Relaxed structures: P-4m2 AlGaAs2(112) [zincblende (110)] on Fm-3m BaSe(100)

3 cells of AlGaAs2(112) on 6 of BaSe(100), with [20-1] along [011]; the film is strained by +1.2% and −4.6% in the plane and +1.0% along its normal. The learned potential PET-MAD placed the film on the substrate, for up to three pairs of terminations. DFT then relaxed up to 6 Å on each side of the interface, with the rest of the substrate held and the rest of the film rigid, and the same atoms of each slab alone.

The interface (33 Al, 66 As, 36 Ba, 33 Ga and 36 Se atoms), relaxed in r2SCAN+rVV10:
204
Lattice="9.3468 0 0 0 14.0203 0 0 0 53.76" pbc="T T F"
Se 0.002 0.005 6.806
Se 4.675 0.005 6.806
Ba 2.339 2.341 6.828
Ba 7.012 2.341 6.828
Se 0.002 4.679 6.806
Se 4.675 4.679 6.806
Ba 2.339 7.014 6.828
Ba 7.012 7.014 6.828
Se 0.002 9.352 6.806
Se 4.675 9.352 6.806
Ba 2.339 11.687 6.828
Ba 7.012 11.687 6.828
Ba 0.003 0.005 10.058
Ba 4.677 0.005 10.058
Se 2.338 2.343 10.063
Se 7.012 2.343 10.063
Ba 0.003 4.679 10.058
Ba 4.677 4.679 10.058
Se 2.338 7.017 10.063
Se 7.012 7.017 10.063
Ba 0.003 9.352 10.058
Ba 4.677 9.352 10.058
Se 2.338 11.69 10.063
Se 7.012 11.69 10.063
Se 0 0 13.379
Se 4.673 0 13.379
Ba 2.337 2.337 13.379
Ba 7.01 2.337 13.379
Se 0 4.673 13.379
Se 4.673 4.673 13.379
Ba 2.337 7.01 13.379
Ba 7.01 7.01 13.379
Se 0 9.347 13.379
Se 4.673 9.347 13.379
Ba 2.337 11.684 13.379
Ba 7.01 11.684 13.379
Ba 0 0 16.683
Ba 4.673 0 16.683
Se 2.337 2.337 16.683
Se 7.01 2.337 16.683
Ba 0 4.673 16.683
Ba 4.673 4.673 16.683
Se 2.337 7.01 16.683
Se 7.01 7.01 16.683
Ba 0 9.347 16.683
Ba 4.673 9.347 16.683
Se 2.337 11.684 16.683
Se 7.01 11.684 16.683
Ba 2.345 2.352 19.923
Ba 2.324 11.669 19.95
Se 4.617 13.973 19.947
Ba 6.999 2.313 19.978
Se 4.737 4.712 20.007
Se 9.296 4.692 19.956
Ba 2.353 7 19.978
Ba 7.021 7.026 19.991
Ba 7.013 11.684 19.978
Se 0.012 9.349 20.052
Se 4.665 9.348 20.131
Se 0.046 13.993 20.053
Se 2.361 2.364 23.043
Se 2.377 6.963 23.098
Se 6.938 11.696 23.084
Ba 4.675 0.018 23.228
Se 6.928 2.304 23.155
Ba 0.075 4.602 23.212
Ba 9.271 0.102 23.408
Ba 4.632 4.641 23.368
Ba 0.041 9.372 23.423
Ba 4.659 9.335 23.509
Se 7.262 7.029 23.894
Se 2.24 11.769 24.12
As 1.984 1.652 26.324
As 8.268 4.051 26.307
Al 7.391 6.367 26.331
As 2.028 8.77 26.323
As 8.344 11.031 26.319
As 4.983 6.257 26.43
Al 1.455 11.145 26.42
As 5.176 13.356 26.413
Ga 1.181 3.822 27.023
Ga 7.467 13.139 26.993
Al 4.238 1.451 27.068
Ga 4.239 8.436 27.064
As 8.304 7.599 28.344
Al 7.65 3.017 28.441
Al 1.359 7.697 28.425
Ga 7.753 9.977 28.45
Ga 1.47 0.633 28.529
As 2.118 12.307 28.49
Al 4.504 12.294 28.516
As 8.398 0.67 28.573
As 5.247 2.984 28.595
As 2.095 5.344 28.623
Ga 4.491 5.306 28.588
As 5.314 9.978 28.563
As 8.328 4.126 30.534
Ga 7.662 6.497 30.484
As 2.105 8.78 30.52
Ga 1.414 11.133 30.535
As 8.358 11.13 30.541
As 2.132 1.803 30.573
Ga 4.533 1.763 30.602
Al 1.373 4.127 30.602
As 5.256 6.484 30.575
Al 4.515 8.811 30.573
As 5.254 13.448 30.551
Al 7.654 13.471 30.576
Al 1.419 0.632 32.574
As 8.375 0.617 32.58
As 5.244 2.97 32.573
Ga 7.641 2.956 32.58
As 2.144 5.291 32.58
Al 4.535 5.306 32.574
Ga 1.41 7.629 32.58
As 8.36 7.644 32.573
As 5.26 9.964 32.58
Al 7.65 9.979 32.574
As 2.129 12.317 32.573
Ga 4.525 12.303 32.58
As 2.138 1.79 34.601
Al 4.529 1.805 34.595
Ga 1.404 4.128 34.601
As 8.354 4.143 34.594
As 5.254 6.463 34.601
Al 7.645 6.478 34.595
As 2.123 8.817 34.594
Ga 4.52 8.802 34.601
As 8.37 11.137 34.601
Al 1.413 11.152 34.595
As 5.239 13.49 34.594
Ga 7.635 13.475 34.601
Ga 1.398 0.628 36.622
As 8.349 0.642 36.615
As 5.248 2.963 36.622
Al 7.639 2.978 36.617
As 2.117 5.316 36.615
Ga 4.514 5.301 36.622
As 8.364 7.636 36.622
Al 1.408 7.651 36.617
As 5.233 9.989 36.615
Ga 7.629 9.975 36.622
As 2.133 12.31 36.622
Al 4.523 12.325 36.617
As 2.112 1.815 38.636
Ga 4.508 1.8 38.643
As 8.358 4.135 38.644
Al 1.402 4.15 38.638
As 5.227 6.488 38.636
Ga 7.624 6.474 38.643
As 2.127 8.809 38.644
Al 4.518 8.824 38.638
Ga 1.393 11.147 38.643
As 8.343 11.162 38.636
As 5.243 13.482 38.644
Al 7.633 13.497 38.638
Al 1.396 0.649 40.659
As 8.352 0.634 40.665
As 5.221 2.988 40.657
Ga 7.618 2.973 40.664
As 2.121 5.308 40.665
Al 4.512 5.323 40.659
Ga 1.387 7.646 40.664
As 8.337 7.661 40.657
As 5.237 9.981 40.665
Al 7.628 9.996 40.659
As 2.106 12.335 40.657
Ga 4.502 12.32 40.664
As 2.118 1.788 42.694
Al 4.517 1.797 42.653
Ga 1.382 4.127 42.664
As 8.325 4.122 42.705
As 5.234 6.461 42.694
Al 7.632 6.47 42.653
As 2.094 8.796 42.705
Ga 4.497 8.801 42.664
Al 1.401 11.144 42.653
As 8.349 11.134 42.694
As 5.21 13.469 42.705
Ga 7.613 13.474 42.664
As 8.338 0.645 44.681
As 5.241 2.982 44.662
As 2.107 5.319 44.681
As 8.356 7.655 44.662
As 5.222 9.992 44.681
As 2.125 12.329 44.662
Ga 1.391 0.656 44.783
Al 7.639 2.992 44.803
Ga 4.506 5.329 44.783
Al 1.408 7.665 44.803
Ga 7.622 10.003 44.783
Al 4.523 12.338 44.803
Ga 4.249 1.469 46.255
Al 1.143 3.79 46.278
Ga 7.364 6.142 46.255
Al 4.258 8.464 46.278
Ga 1.133 10.816 46.255
Al 7.374 13.137 46.278
As 1.986 1.643 46.969
As 8.222 4.012 46.962
As 5.102 6.317 46.969
As 1.991 8.686 46.962
As 8.217 10.99 46.969
As 5.106 13.359 46.962

The strained slab of P-4m2 AlGaAs2(112) [zincblende (110)] alone (33 Al, 66 As and 33 Ga atoms), relaxed in r2SCAN+rVV10:
132
Lattice="9.3468 0 0 0 14.0203 0 0 0 34.56" pbc="T T F"
As 1.997 1.65 6.924
As 8.249 3.997 6.935
As 5.112 6.324 6.923
As 2.018 8.669 6.934
As 8.228 10.997 6.924
As 5.133 13.343 6.934
Al 4.267 1.456 7.63
Ga 1.171 3.793 7.631
Al 7.382 6.13 7.629
Ga 4.286 8.466 7.631
Al 1.151 10.803 7.629
Ga 7.402 13.14 7.631
Ga 1.421 0.643 9.112
Al 7.648 2.99 9.096
Ga 4.536 5.317 9.111
Al 1.417 7.664 9.096
Ga 7.652 9.99 9.112
Al 4.532 12.337 9.096
As 8.363 0.645 9.23
As 5.248 2.971 9.221
As 2.132 5.319 9.23
As 8.363 7.644 9.221
As 5.247 9.992 9.23
As 2.131 12.317 9.221
As 2.12 1.781 11.195
Ga 4.525 1.775 11.244
Al 1.411 4.123 11.243
As 8.356 4.104 11.192
Ga 7.641 6.449 11.244
As 5.235 6.455 11.195
As 2.124 8.777 11.192
Al 4.527 8.796 11.243
Ga 1.41 11.122 11.244
As 8.351 11.128 11.195
As 5.24 13.45 11.192
Al 7.642 13.47 11.243
Al 1.423 0.633 13.237
As 8.379 0.618 13.243
As 5.248 2.971 13.236
Ga 7.644 2.956 13.242
As 2.147 5.291 13.243
Al 4.538 5.306 13.237
Ga 1.413 7.63 13.242
As 8.363 7.644 13.236
As 5.263 9.965 13.243
Al 7.654 9.98 13.237
As 2.132 12.318 13.236
Ga 4.529 12.303 13.242
As 2.142 1.79 15.264
Al 4.532 1.805 15.258
Ga 1.407 4.129 15.263
As 8.358 4.144 15.257
As 5.257 6.464 15.264
Al 7.648 6.479 15.258
As 2.126 8.817 15.257
Ga 4.523 8.802 15.263
As 8.373 11.137 15.264
Al 1.417 11.152 15.258
As 5.242 13.49 15.257
Ga 7.638 13.476 15.263
Ga 1.401 0.628 17.285
As 8.352 0.643 17.278
As 5.252 2.963 17.285
Al 7.642 2.978 17.279
As 2.121 5.316 17.278
Ga 4.517 5.301 17.285
As 8.367 7.637 17.285
Al 1.411 7.651 17.279
As 5.236 9.99 17.278
Ga 7.633 9.975 17.285
As 2.136 12.31 17.285
Al 4.527 12.325 17.279
As 2.115 1.815 19.299
Ga 4.511 1.801 19.306
As 8.361 4.136 19.306
Al 1.405 4.151 19.3
As 5.231 6.489 19.299
Ga 7.627 6.474 19.306
As 2.13 8.809 19.306
Al 4.521 8.824 19.3
Ga 1.396 11.148 19.306
As 8.346 11.162 19.299
As 5.246 13.483 19.306
Al 7.637 13.498 19.3
Al 1.4 0.65 21.321
As 8.356 0.635 21.327
As 5.225 2.988 21.32
Ga 7.621 2.973 21.327
As 2.124 5.308 21.327
Al 4.515 5.323 21.321
Ga 1.39 7.647 21.327
As 8.34 7.661 21.32
As 5.24 9.982 21.327
Al 7.631 9.997 21.321
As 2.109 12.335 21.32
Ga 4.506 12.32 21.327
Al 4.52 1.797 23.316
Ga 1.385 4.128 23.326
Al 7.636 6.471 23.316
Ga 4.501 8.801 23.326
Al 1.404 11.144 23.316
Ga 7.616 13.475 23.326
As 2.121 1.788 23.357
As 8.329 4.122 23.368
As 5.237 6.461 23.357
As 2.097 8.796 23.368
As 8.353 11.135 23.357
As 5.213 13.469 23.368
As 8.341 0.646 25.344
As 5.244 2.982 25.325
As 2.11 5.319 25.344
As 8.36 7.655 25.325
As 5.226 9.992 25.344
As 2.128 12.329 25.325
Ga 1.394 0.656 25.446
Ga 4.51 5.33 25.446
Ga 7.625 10.003 25.446
Al 7.642 2.992 25.466
Al 1.411 7.665 25.466
Al 4.527 12.339 25.466
Ga 4.252 1.469 26.917
Al 1.146 3.791 26.94
Ga 7.368 6.143 26.917
Al 4.262 8.464 26.94
Ga 1.137 10.816 26.917
Al 7.377 13.137 26.94
As 1.99 1.644 27.632
As 8.225 4.013 27.625
As 5.105 6.317 27.632
As 1.994 8.686 27.625
As 8.221 10.991 27.632
As 5.11 13.36 27.625
